Relaxed point defects in Nb5Si3 (I4/mcm)

Each is one defect in a periodic cell, named by the atoms that it adds and removes. Nearby atoms may have rearranged, and its site needn't be the most stable one. Unless it was free, the lattice is the bulk crystal's, which may come from another functional.

Cr in place of one Nb atom (CrNb39Si24, net moment 1.9 μB), relaxed in r2SCAN:
64
Lattice="-6.5861 -6.5861 0 6.5861 -6.5861 0 0 0 11.8817" pbc="T T T"
Si 0.82 -10.795 0
Si -0.839 -9.047 0
Si -4.209 -7.407 0
Si 2.461 -7.425 0
Nb 0 -6.586 0
Si 4.209 -5.766 0
Si -2.461 -5.747 0
Si 0.839 -4.125 0
Nb -3.293 -3.293 0
Nb 3.293 -3.293 0
Si -0.82 -2.377 0
Cr 0 0 0
Nb -1.099 -10.989 1.771
Nb 1.104 -8.792 1.753
Nb -2.206 -7.69 1.753
Nb 4.403 -7.685 1.771
Nb -4.403 -5.487 1.771
Nb 2.206 -5.482 1.753
Nb -1.104 -4.38 1.753
Nb 1.099 -2.184 1.771
Si 0 -6.586 2.95
Si -3.293 -3.293 2.964
Si 3.293 -3.293 2.964
Si 0 0 2.995
Nb 1.1 -10.975 4.178
Nb -1.098 -8.78 4.171
Nb -4.389 -7.686 4.178
Nb 2.194 -7.684 4.171
Nb -2.194 -5.488 4.171
Nb 4.389 -5.486 4.178
Nb 1.098 -4.392 4.171
Nb -1.1 -2.197 4.178
Si -0.849 -10.723 5.941
Si 0.846 -9.031 5.941
Si -2.444 -7.432 5.941
Si 4.137 -7.435 5.941
Nb 0 -6.586 5.941
Si -4.137 -5.737 5.941
Si 2.444 -5.74 5.941
Si -0.846 -4.142 5.941
Nb -3.293 -3.293 5.941
Nb 3.293 -3.293 5.941
Si 0.849 -2.449 5.941
Nb 0 0 5.941
Nb 1.1 -10.975 7.704
Nb -1.098 -8.78 7.711
Nb -4.389 -7.686 7.704
Nb 2.194 -7.684 7.711
Nb -2.194 -5.488 7.711
Nb 4.389 -5.486 7.704
Nb 1.098 -4.392 7.711
Nb -1.1 -2.197 7.704
Si 0 -6.586 8.932
Si -3.293 -3.293 8.917
Si 3.293 -3.293 8.917
Si 0 0 8.887
Nb -1.099 -10.989 10.111
Nb 1.104 -8.792 10.129
Nb -2.206 -7.69 10.129
Nb 4.403 -7.685 10.111
Nb -4.403 -5.487 10.111
Nb 2.206 -5.482 10.129
Nb -1.104 -4.38 10.129
Nb 1.099 -2.184 10.111

Cr in place of one Si atom (CrNb40Si23, net moment 3 μB), relaxed in r2SCAN:
64
Lattice="-6.5861 -6.5861 0 6.5861 -6.5861 0 0 0 11.8817" pbc="T T T"
Si 0.844 -10.728 0.004
Si -0.845 -9.031 0
Si -4.142 -7.43 0.004
Si 2.445 -7.431 0
Si -2.445 -5.741 0
Si 4.142 -5.742 0.004
Si 0.845 -4.141 0
Si -0.844 -2.444 0.004
Nb -1.11 -10.965 1.761
Nb 1.099 -8.779 1.767
Nb -2.193 -7.685 1.767
Nb 4.379 -7.697 1.761
Nb -4.379 -5.476 1.761
Nb 2.193 -5.487 1.767
Nb -1.099 -4.393 1.767
Nb 1.11 -2.207 1.761
Si 0 -6.586 2.97
Si -3.293 -3.293 2.97
Si 3.293 -3.293 2.97
Cr 0 0 2.97
Nb 1.11 -10.965 4.179
Nb -1.099 -8.779 4.174
Nb -4.379 -7.697 4.179
Nb 2.193 -7.685 4.174
Nb -2.193 -5.487 4.174
Nb 4.379 -5.476 4.179
Nb 1.099 -4.393 4.174
Nb -1.11 -2.207 4.179
Si -0.844 -10.728 5.937
Si 0.845 -9.031 5.94
Si -2.445 -7.431 5.94
Si 4.142 -7.43 5.937
Nb 0 -6.586 5.946
Si -4.142 -5.742 5.937
Si 2.445 -5.741 5.94
Si -0.845 -4.141 5.94
Nb -3.293 -3.293 5.95
Nb 3.293 -3.293 5.95
Si 0.844 -2.444 5.937
Nb 0 0 5.978
Nb 1.1 -10.975 7.707
Nb -1.098 -8.781 7.705
Nb -4.389 -7.686 7.707
Nb 2.195 -7.684 7.705
Nb -2.195 -5.488 7.705
Nb 4.389 -5.486 7.707
Nb 1.098 -4.391 7.705
Nb -1.1 -2.197 7.707
Si 0 -6.586 8.911
Si -3.293 -3.293 8.911
Si 3.293 -3.293 8.911
Si 0 0 8.911
Nb -1.1 -10.975 10.115
Nb 1.098 -8.781 10.117
Nb -2.195 -7.684 10.117
Nb 4.389 -7.686 10.115
Nb -4.389 -5.486 10.115
Nb 2.195 -5.488 10.117
Nb -1.098 -4.391 10.117
Nb 1.1 -2.197 10.115
Nb 0 0 11.844
Nb 0 -6.586 11.876
Nb -3.293 -3.293 11.873
Nb 3.293 -3.293 11.873
